Relaxed surfaces of CuC4N8H6 (P21/c)

Miller indices refer to the conventional cell with roughly a = 7.1 Å, b = 9.6 Å, c = 7.2 Å, beta = 113.8°. A slab's termination, or an adsorbate's site, needn't be the most stable one. Unless it was free, the lattice is the bulk crystal's, which may come from another functional.

A (10-2) slab with H added as an adsorbate (24 C, 6 Cu, 37 H and 48 N atoms, net moment 5 μB), relaxed in r2SCAN+rVV10 with the first 74 atoms held:
115
Lattice="9.6676 0 0 0 12.7471 0 0 0 24.019" pbc="T T F"
H 0.729 2.843 5.743
H 4.104 9.217 5.743
N 5.59 1.929 6.073
N 8.912 8.303 6.073
C 6.83 1.811 6.358
C 7.672 8.185 6.358
N 7.98 1.63 6.478
N 6.521 8.003 6.478
C 4.73 2.703 6.641
C 0.104 9.077 6.641
N 0.77 2.856 6.756
N 4.064 9.229 6.756
H 1.741 3.031 7.023
H 3.093 9.405 7.023
N 3.863 3.362 7.08
H 0.191 3.642 7.061
N 0.971 9.735 7.08
H 4.643 10.015 7.061
Cu 9.597 1.174 7.474
Cu 4.904 7.548 7.474
H 5.087 5.046 7.673
H 6.646 5.629 7.671
H 9.414 11.42 7.673
H 7.855 12.002 7.671
N 8.742 5.278 7.808
N 5.759 11.652 7.808
N 5.695 5.797 8.002
N 8.806 12.171 8.002
C 9.613 5.959 8.191
C 4.888 12.333 8.191
N 1.623 0.626 8.293
N 3.211 6.999 8.293
C 2.774 0.465 8.425
C 2.06 6.839 8.425
N 4.021 0.4 8.713
N 0.813 6.773 8.713
H 5.722 5.748 9.023
H 8.78 12.122 9.023
H 3.91 3.336 9.141
H 0.924 9.709 9.141
N 8.882 2.367 9.431
N 5.619 8.741 9.431
C 7.62 2.33 9.682
C 6.882 8.704 9.682
N 6.463 2.196 9.779
N 8.038 8.57 9.779
C 0.056 3.17 10.005
C 4.778 9.544 10.005
N 3.952 3.32 10.164
N 0.881 9.693 10.164
N 0.906 3.841 10.449
N 3.928 10.215 10.449
H 3.005 3.481 10.505
H 4.539 4.098 10.462
H 1.829 9.854 10.505
H 0.294 10.472 10.462
Cu 4.834 1.636 10.759
Cu 0 8.009 10.759
H 7.839 6.164 11.014
H 6.663 12.538 11.014
H 9.373 5.547 11.057
N 5.74 5.804 11.07
H 5.128 11.92 11.057
N 8.762 12.178 11.07
N 8.786 6.326 11.355
N 5.715 12.699 11.355
C 9.612 0.101 11.514
C 4.889 6.475 11.514
N 3.204 1.076 11.74
N 1.629 7.449 11.74
C 2.048 0.941 11.837
C 2.786 7.315 11.837
N 0.785 0.905 12.088
N 4.048 7.278 12.088
H 1.077 4.09 12.32
H 8.743 6.318 12.377
H 5.748 12.687 12.379
H 4.008 10.251 12.489
N 5.738 2.911 12.812
N 8.89 9.202 12.756
C 7.648 9.174 13.064
N 6.495 9.036 13.211
C 6.932 2.722 13.269
C 4.856 3.717 13.297
N 1.19 4.215 13.339
C 0.135 9.978 13.26
H 2.183 4.458 13.54
N 4.01 10.199 13.51
N 8.028 2.451 13.572
N 3.98 4.425 13.624
N 1.043 10.615 13.627
H 0.529 4.919 13.691
H 0.982 3.315 13.805
H 3.045 10.348 13.81
H 4.586 10.971 13.857
Cu 4.822 8.48 14.054
Cu 9.425 1.521 14.401
H 5.121 6.006 14.42
N 8.86 6.278 14.416
N 5.585 12.627 14.446
H 6.658 6.636 14.478
N 5.686 6.795 14.745
H 9.209 11.751 14.807
H 7.665 12.371 14.799
C 4.748 0.586 14.871
C 0.012 6.963 14.905
N 1.522 1.697 14.99
C 2.67 1.511 15.138
N 3.231 8.02 15.09
N 8.623 12.521 15.115
C 2.079 7.862 15.226
N 3.921 1.413 15.41
N 0.835 7.746 15.51
H 5.641 6.784 15.758
H 8.607 12.496 16.129

A (10-2) slab with H added as an adsorbate (24 C, 6 Cu, 37 H and 48 N atoms, net moment 5 μB), relaxed in r2SCAN+rVV10 with the first 74 atoms held:
115
Lattice="9.6676 0 0 0 12.7471 0 0 0 24.019" pbc="T T F"
H 0.729 2.843 5.743
H 4.104 9.217 5.743
N 5.59 1.929 6.073
N 8.912 8.303 6.073
C 6.83 1.811 6.358
C 7.672 8.185 6.358
N 7.98 1.63 6.478
N 6.521 8.003 6.478
C 4.73 2.703 6.641
C 0.104 9.077 6.641
N 0.77 2.856 6.756
N 4.064 9.229 6.756
H 1.741 3.031 7.023
H 3.093 9.405 7.023
N 3.863 3.362 7.08
H 0.191 3.642 7.061
N 0.971 9.735 7.08
H 4.643 10.015 7.061
Cu 9.597 1.174 7.474
Cu 4.904 7.548 7.474
H 5.087 5.046 7.673
H 6.646 5.629 7.671
H 9.414 11.42 7.673
H 7.855 12.002 7.671
N 8.742 5.278 7.808
N 5.759 11.652 7.808
N 5.695 5.797 8.002
N 8.806 12.171 8.002
C 9.613 5.959 8.191
C 4.888 12.333 8.191
N 1.623 0.626 8.293
N 3.211 6.999 8.293
C 2.774 0.465 8.425
C 2.06 6.839 8.425
N 4.021 0.4 8.713
N 0.813 6.773 8.713
H 5.722 5.748 9.023
H 8.78 12.122 9.023
H 3.91 3.336 9.141
H 0.924 9.709 9.141
N 8.882 2.367 9.431
N 5.619 8.741 9.431
C 7.62 2.33 9.682
C 6.882 8.704 9.682
N 6.463 2.196 9.779
N 8.038 8.57 9.779
C 0.056 3.17 10.005
C 4.778 9.544 10.005
N 3.952 3.32 10.164
N 0.881 9.693 10.164
N 0.906 3.841 10.449
N 3.928 10.215 10.449
H 3.005 3.481 10.505
H 4.539 4.098 10.462
H 1.829 9.854 10.505
H 0.294 10.472 10.462
Cu 4.834 1.636 10.759
Cu 0 8.009 10.759
H 7.839 6.164 11.014
H 6.663 12.538 11.014
H 9.373 5.547 11.057
N 5.74 5.804 11.07
H 5.128 11.92 11.057
N 8.762 12.178 11.07
N 8.786 6.326 11.355
N 5.715 12.699 11.355
C 9.612 0.101 11.514
C 4.889 6.475 11.514
N 3.204 1.076 11.74
N 1.629 7.449 11.74
C 2.048 0.941 11.837
C 2.786 7.315 11.837
N 0.785 0.905 12.088
N 4.048 7.278 12.088
H 8.752 6.315 12.375
H 3.56 10.814 12.399
H 5.765 12.686 12.377
H 0.985 3.882 12.463
N 5.722 2.871 12.743
N 8.702 9.17 12.863
C 6.97 2.8 13.038
N 8.121 2.669 13.192
C 7.464 9.08 13.215
C 4.879 3.651 13.344
C 9.522 10.008 13.424
N 3.634 10.721 13.41
N 0.958 3.836 13.485
N 6.329 8.912 13.455
H 4.213 11.483 13.748
H 1.906 3.995 13.828
N 4.051 4.328 13.821
H 0.356 4.593 13.81
H 2.693 10.827 13.789
Cu 4.508 8.952 13.86
N 0.663 10.732 13.86
Cu 0.136 2.108 14.045
N 5.912 0.117 14.48
H 9.454 12.407 14.503
H 7.939 0.347 14.582
H 5.295 5.61 14.552
N 8.738 6.182 14.56
H 5.692 7.236 14.566
N 8.927 0.484 14.814
H 6.948 6.124 14.771
N 3.225 8.029 14.907
C 5.016 0.69 14.974
N 5.935 6.309 14.967
C 0.016 6.739 14.99
N 1.741 1.657 15.06
C 2.884 1.484 15.244
C 2.136 7.673 15.153
N 4.106 1.357 15.601
N 0.982 7.318 15.593
H 9.005 0.508 15.825
H 5.773 6.346 15.968

A (10-2) slab (24 C, 6 Cu, 36 H and 48 N atoms, net moment 6 μB), relaxed in r2SCAN+rVV10 with the first 74 atoms held:
114
Lattice="9.6676 0 0 0 12.7471 0 0 0 24.019" pbc="T T F"
H 0.729 2.843 5.743
H 4.104 9.217 5.743
N 5.59 1.929 6.073
N 8.912 8.303 6.073
C 6.83 1.811 6.358
C 7.672 8.185 6.358
N 7.98 1.63 6.478
N 6.521 8.003 6.478
C 4.73 2.703 6.641
C 0.104 9.077 6.641
N 0.77 2.856 6.756
N 4.064 9.229 6.756
H 1.741 3.031 7.023
H 3.093 9.405 7.023
N 3.863 3.362 7.08
H 0.191 3.642 7.061
N 0.971 9.735 7.08
H 4.643 10.015 7.061
Cu 9.597 1.174 7.474
Cu 4.904 7.548 7.474
H 5.087 5.046 7.673
H 6.646 5.629 7.671
H 9.414 11.42 7.673
H 7.855 12.002 7.671
N 8.742 5.278 7.808
N 5.759 11.652 7.808
N 5.695 5.797 8.002
N 8.806 12.171 8.002
C 9.613 5.959 8.191
C 4.888 12.333 8.191
N 1.623 0.626 8.293
N 3.211 6.999 8.293
C 2.774 0.465 8.425
C 2.06 6.839 8.425
N 4.021 0.4 8.713
N 0.813 6.773 8.713
H 5.722 5.748 9.023
H 8.78 12.122 9.023
H 3.91 3.336 9.141
H 0.924 9.709 9.141
N 8.882 2.367 9.431
N 5.619 8.741 9.431
C 7.62 2.33 9.682
C 6.882 8.704 9.682
N 6.463 2.196 9.779
N 8.038 8.57 9.779
C 0.056 3.17 10.005
C 4.778 9.544 10.005
N 3.952 3.32 10.164
N 0.881 9.693 10.164
N 0.906 3.841 10.449
N 3.928 10.215 10.449
H 3.005 3.481 10.505
H 4.539 4.098 10.462
H 1.829 9.854 10.505
H 0.294 10.472 10.462
Cu 4.834 1.636 10.759
Cu 0 8.009 10.759
H 7.839 6.164 11.014
H 6.663 12.538 11.014
H 9.373 5.547 11.057
N 5.74 5.804 11.07
H 5.128 11.92 11.057
N 8.762 12.178 11.07
N 8.786 6.326 11.355
N 5.715 12.699 11.355
C 9.612 0.101 11.514
C 4.889 6.475 11.514
N 3.204 1.076 11.74
N 1.629 7.449 11.74
C 2.048 0.941 11.837
C 2.786 7.315 11.837
N 0.785 0.905 12.088
N 4.048 7.278 12.088
H 8.744 6.309 12.377
H 5.757 12.682 12.378
H 0.873 3.887 12.502
H 3.953 10.263 12.497
N 5.642 2.872 12.804
N 8.856 9.242 12.811
C 6.887 2.8 13.101
C 7.61 9.175 13.106
N 8.037 2.633 13.239
N 6.46 9.012 13.244
C 4.77 3.68 13.326
C 0.059 10.054 13.329
N 0.851 3.838 13.522
N 3.976 10.215 13.518
N 3.895 4.357 13.706
N 0.933 10.734 13.707
H 1.804 4.008 13.848
H 3.023 10.385 13.846
H 4.583 10.965 13.849
H 0.244 4.589 13.854
Cu 0.066 2.087 14.054
Cu 4.761 8.464 14.051
H 5.019 5.993 14.449
N 8.692 6.275 14.442
N 5.8 12.649 14.441
H 7.925 0.229 14.501
H 6.568 6.605 14.506
H 9.474 12.364 14.456
N 8.897 0.401 14.766
N 5.594 6.777 14.765
C 4.934 0.561 14.881
C 9.557 6.937 14.881
N 3.139 8.01 15.039
N 1.684 1.635 15.051
C 2.835 1.454 15.166
C 1.988 7.83 15.16
N 4.076 1.336 15.449
N 0.748 7.712 15.447
H 8.94 0.409 15.78
H 5.543 6.783 15.778
